Relaxed crystal structures

Hf2TiOs2Au2 (I4/mmm), relaxed in r2SCAN:
{"group": "I4/mmm", "cell": {"a": 3.13, "c": 24.456}, "sites": [["Ti", "2a", 0, 0, 0], ["Os", "4e", 0, 0, 0.4372], ["Hf", "4e", 0, 0, 0.1319], ["Au", "4e", 0, 0, 0.2894]]}

Hf2TiOs2Pd2 (I4/mmm), relaxed in r2SCAN:
{"group": "I4/mmm", "cell": {"a": 3.213, "c": 22.038}, "sites": [["Ti", "2a", 0, 0, 0], ["Os", "4e", 0, 0, 0.4313], ["Hf", "4e", 0, 0, 0.1438], ["Pd", "4e", 0, 0, 0.2886]]}

Hf2TiOs2Pd2 (I4/mmm), relaxed in PBEsol:
{"group": "I4/mmm", "cell": {"a": 3.195, "c": 21.857}, "sites": [["Ti", "2a", 0, 0, 0], ["Os", "4e", 0, 0, 0.4312], ["Hf", "4e", 0, 0, 0.1439], ["Pd", "4e", 0, 0, 0.2882]]}

Hf2TiAu2B4 (Immm), relaxed in r2SCAN:
{"group": "Immm", "cell": {"a": 3.146, "b": 3.471, "c": 20.12}, "sites": [["Ti", "2a", 0, 0, 0], ["Hf", "4j", 0.5, 0, 0.1286], ["B", "4i", 0, 0, 0.4564], ["B", "4j", 0.5, 0, 0.4145], ["Au", "4j", 0.5, 0, 0.2894]]}

Hf4Ti2Os4Au3 (I4/mmm), relaxed in r2SCAN:
{"group": "I4/mmm", "cell": {"a": 3.134, "c": 45.226}, "sites": [["Au", "2a", 0, 0, 0], ["Hf", "4e", 0, 0, 0.456], ["Os", "4e", 0, 0, 0.081], ["Ti", "4e", 0, 0, 0.385], ["Os", "4e", 0, 0, 0.1489], ["Hf", "4e", 0, 0, 0.3137], ["Au", "4e", 0, 0, 0.2288]]}

Hf14Ti4Os15Au5 (C2/m), no spin, relaxed in r2SCAN:
{"group": "C2/m", "cell": {"a": 9.069, "b": 9.07, "c": 31.395, "beta": 94.15}, "sites": [["Ti", "4i", 0.2491, 0, 0], ["Ti", "4g", 0, 0.2491, 0], ["Os", "4i", 0.012, 0, 0.048], ["Os", "4i", 0.5121, 0, 0.0481], ["Os", "8j", 0.2621, 0.25, 0.0481], ["Hf", "4i", 0.2774, 0, 0.1005], ["Hf", "4i", 0.7729, 0, 0.1005], ["Hf", "8j", 0.0252, 0.2522, 0.1005], ["Au", "4i", 0.0386, 0, 0.154], ["Os", "4i", 0.5385, 0, 0.1538], ["Os", "8j", 0.2885, 0.25, 0.1538], ["Hf", "4i", 0.304, 0, 0.2074], ["Hf", "4i", 0.7998, 0, 0.2074], ["Hf", "8j", 0.052, 0.2521, 0.2077], ["Os", "4i", 0.065, 0, 0.26], ["Os", "4i", 0.5649, 0, 0.2595], ["Os", "8j", 0.3149, 0.25, 0.2595], ["Hf", "4i", 0.3271, 0, 0.3102], ["Hf", "4i", 0.828, 0, 0.3102], ["Ti", "8j", 0.0776, 0.2494, 0.31], ["Os", "4i", 0.0903, 0, 0.3613], ["Os", "4i", 0.5901, 0, 0.3606], ["Os", "8j", 0.3402, 0.25, 0.3608], ["Hf", "4i", 0.3539, 0, 0.4136], ["Hf", "4i", 0.8528, 0, 0.4136], ["Hf", "8j", 0.1034, 0.2504, 0.4133], ["Au", "4i", 0.1174, 0, 0.4709], ["Au", "4i", 0.6183, 0, 0.4716], ["Au", "8j", 0.3677, 0.2504, 0.4712]]}

Hf8Os7Au (Pm-3m), no spin, relaxed in r2SCAN:
{"group": "Pm-3m", "cell": {"a": 6.523}, "sites": [["Au", "1a", 0, 0, 0], ["Os", "1b", 0.5, 0.5, 0.5], ["Os", "3c", 0, 0.5, 0.5], ["Os", "3d", 0.5, 0, 0], ["Hf", "8g", 0.252, 0.252, 0.252]]}

Hf3Ti2Ta7Au3 (Cmmm), relaxed in PBEsol:
{"group": "Cmmm", "cell": {"a": 4.739, "b": 47.965, "c": 4.739}, "sites": [["Au", "2a", 0, 0, 0], ["Au", "2c", 0.5, 0, 0.5], ["Hf", "4j", 0, 0.0333, 0.5], ["Ti", "4i", 0, 0.4654, 0], ["Ta", "4i", 0, 0.0673, 0], ["Ta", "4j", 0, 0.4327, 0.5], ["Ta", "4j", 0, 0.1003, 0.5], ["Ta", "4i", 0, 0.4007, 0], ["Ta", "4i", 0, 0.1334, 0], ["Ta", "4j", 0, 0.3666, 0.5], ["Ti", "4j", 0, 0.1642, 0.5], ["Ta", "4i", 0, 0.3345, 0], ["Hf", "4i", 0, 0.2016, 0], ["Hf", "4j", 0, 0.2984, 0.5], ["Au", "4j", 0, 0.2327, 0.5], ["Au", "4i", 0, 0.2668, 0]]}

Hf2TiTa2OsAu2 (Pmma), relaxed in PBEsol:
{"group": "Pmma", "cell": {"a": 4.722, "b": 4.706, "c": 12.49}, "sites": [["Ti", "2e", 0.25, 0, 0.0639], ["Ta", "2f", 0.25, 0.5, 0.933], ["Os", "2f", 0.25, 0.5, 0.1846], ["Ta", "2e", 0.25, 0, 0.8222], ["Hf", "2e", 0.25, 0, 0.311], ["Hf", "2f", 0.25, 0.5, 0.6866], ["Au", "2f", 0.25, 0.5, 0.4359], ["Au", "2e", 0.25, 0, 0.5653]]}

Hf2TiTa5Au2 (Pmma), relaxed in PBEsol:
{"group": "Pmma", "cell": {"a": 4.697, "b": 4.695, "c": 32.588}, "sites": [["Ta", "2e", 0.25, 0, 0.0254], ["Ta", "2f", 0.25, 0.5, 0.9746], ["Ta", "2f", 0.25, 0.5, 0.0737], ["Ta", "2e", 0.25, 0, 0.9263], ["Hf", "2e", 0.25, 0, 0.1246], ["Ti", "2f", 0.25, 0.5, 0.8787], ["Au", "2f", 0.25, 0.5, 0.1745], ["Au", "2e", 0.25, 0, 0.8256], ["Hf", "2e", 0.25, 0, 0.2279], ["Hf", "2f", 0.25, 0.5, 0.7734], ["Ta", "2f", 0.25, 0.5, 0.2806], ["Ta", "2e", 0.25, 0, 0.7194], ["Ta", "2e", 0.25, 0, 0.329], ["Ta", "2f", 0.25, 0.5, 0.6709], ["Ta", "2f", 0.25, 0.5, 0.3775], ["Ta", "2e", 0.25, 0, 0.6224], ["Ti", "2e", 0.25, 0, 0.429], ["Hf", "2f", 0.25, 0.5, 0.5694], ["Au", "2f", 0.25, 0.5, 0.4743], ["Au", "2e", 0.25, 0, 0.5251]]}

Hf2TiTa5Au2 (Pmma), relaxed in r2SCAN:
{"group": "Pmma", "cell": {"a": 4.727, "b": 4.726, "c": 32.931}, "sites": [["Ta", "2e", 0.25, 0, 0.0252], ["Ta", "2f", 0.25, 0.5, 0.9748], ["Ta", "2f", 0.25, 0.5, 0.0734], ["Ta", "2e", 0.25, 0, 0.9266], ["Hf", "2e", 0.25, 0, 0.1246], ["Ti", "2f", 0.25, 0.5, 0.8788], ["Au", "2f", 0.25, 0.5, 0.1745], ["Au", "2e", 0.25, 0, 0.8256], ["Hf", "2e", 0.25, 0, 0.2281], ["Hf", "2f", 0.25, 0.5, 0.7732], ["Ta", "2f", 0.25, 0.5, 0.281], ["Ta", "2e", 0.25, 0, 0.719], ["Ta", "2e", 0.25, 0, 0.3291], ["Ta", "2f", 0.25, 0.5, 0.6707], ["Ta", "2f", 0.25, 0.5, 0.3773], ["Ta", "2e", 0.25, 0, 0.6225], ["Ti", "2e", 0.25, 0, 0.4289], ["Hf", "2f", 0.25, 0.5, 0.5692], ["Au", "2f", 0.25, 0.5, 0.4741], ["Au", "2e", 0.25, 0, 0.5253]]}

Hf4Ti2Ta6Re3Au4 (Cmmm), relaxed in PBEsol:
{"group": "Cmmm", "cell": {"a": 4.512, "b": 65.291, "c": 4.514}, "sites": [["Re", "2a", 0, 0, 0], ["Re", "2c", 0.5, 0, 0.5], ["Ta", "4j", 0, 0.024, 0.5], ["Ta", "4i", 0, 0.476, 0], ["Hf", "4i", 0, 0.0521, 0], ["Ti", "4j", 0, 0.4493, 0.5], ["Au", "4j", 0, 0.0781, 0.5], ["Au", "4i", 0, 0.4219, 0], ["Hf", "4i", 0, 0.1077, 0], ["Hf", "4j", 0, 0.3925, 0.5], ["Ta", "4j", 0, 0.1371, 0.5], ["Ta", "4i", 0, 0.3629, 0], ["Re", "4i", 0, 0.1609, 0], ["Re", "4j", 0, 0.3389, 0.5], ["Ta", "4j", 0, 0.185, 0.5], ["Ta", "4i", 0, 0.3149, 0], ["Ti", "4i", 0, 0.2119, 0], ["Hf", "4j", 0, 0.2871, 0.5], ["Au", "4j", 0, 0.2363, 0.5], ["Au", "4i", 0, 0.2635, 0]]}

Hf4Ti2Os4Pd3 (I4/mmm), relaxed in r2SCAN:
{"group": "I4/mmm", "cell": {"a": 3.168, "c": 42.591}, "sites": [["Pd", "2a", 0, 0, 0], ["Hf", "4e", 0, 0, 0.4565], ["Os", "4e", 0, 0, 0.0826], ["Ti", "4e", 0, 0, 0.3815], ["Os", "4e", 0, 0, 0.1544], ["Hf", "4e", 0, 0, 0.3066], ["Pd", "4e", 0, 0, 0.2296]]}

Hf9Ti3Os8Pd8 (C2/m), relaxed in r2SCAN:
{"group": "C2/m", "cell": {"a": 9.149, "b": 9.147, "c": 11.227, "beta": 101.76}, "sites": [["Hf", "2a", 0, 0, 0], ["Ti", "2b", 0, 0.5, 0], ["Ti", "4e", 0.25, 0.25, 0], ["Os", "4i", 0.2882, 0, 0.1402], ["Os", "4i", 0.7819, 0, 0.1402], ["Os", "8j", 0.035, 0.2531, 0.1402], ["Hf", "4i", 0.0728, 0, 0.2912], ["Hf", "4i", 0.5726, 0, 0.2902], ["Hf", "8j", 0.3224, 0.25, 0.2897], ["Pd", "4i", 0.3559, 0, 0.4235], ["Pd", "4i", 0.8561, 0, 0.4237], ["Pd", "8j", 0.106, 0.25, 0.4236]]}

Hf2TiOs2Pt2 (I4/mmm), relaxed in r2SCAN:
{"group": "I4/mmm", "cell": {"a": 3.258, "c": 21.771}, "sites": [["Ti", "2a", 0, 0, 0], ["Os", "4e", 0, 0, 0.4317], ["Hf", "4e", 0, 0, 0.1452], ["Pt", "4e", 0, 0, 0.2912]]}
